Relaxed crystal structures

CuPdPt2O4 (P2/m), relaxed in r2SCAN+U:
{"group": "P2/m", "cell": {"a": 4.299, "b": 5.312, "c": 4.303, "beta": 90.47}, "sites": [["Cu", "1a", 0, 0, 0], ["Pd", "1f", 0, 0.5, 0.5], ["Pt", "1e", 0.5, 0.5, 0], ["Pt", "1g", 0.5, 0, 0.5], ["O", "4o", 0.2477, 0.2462, 0.245]]}

La3Cu2GaO9 (P-3c1), relaxed in r2SCAN+U:
{"group": "P-3c1", "cell": {"a": 5.528, "c": 13.226}, "sites": [["La", "2a", 0, 0, 0.25], ["La", "4d", "1/3", "2/3", 0.9152], ["Ga", "2b", 0, 0, 0], ["Cu", "4d", "1/3", "2/3", 0.1664], ["O", "6f", 0.5574, 0, 0.25], ["O", "12g", 0.8953, 0.6689, 0.9166]]}

La2CuAlO6 (R-3), relaxed in r2SCANh:
{"group": "R-3", "cell": {"a": 5.433, "c": 13.134}, "sites": [["La", "6c", 0, 0, 0.2499], ["Cu", "3a", 0, 0, 0], ["Al", "3b", 0, 0, 0.5], ["O", "18f", 0.5453, -0.0063, 0.2485]]}

CaCu2O4 (I41/a), relaxed in r2SCANh:
{"group": "I4_1/a", "origin": 2, "cell": {"a": 5.696, "c": 9.346}, "sites": [["Ca", "4b", 0, 0.25, 0.625], ["Cu", "8c", 0, 0, 0], ["O", "16f", 0.2734, 0.1087, 0.0756]]}

BaCu2O4 (I41/a), relaxed in r2SCANh:
{"group": "I4_1/a", "origin": 2, "cell": {"a": 6.253, "c": 9.415}, "sites": [["Ba", "4b", 0, 0.25, 0.625], ["Cu", "8c", 0, 0, 0], ["O", "16f", 0.2435, 0.1048, 0.0817]]}
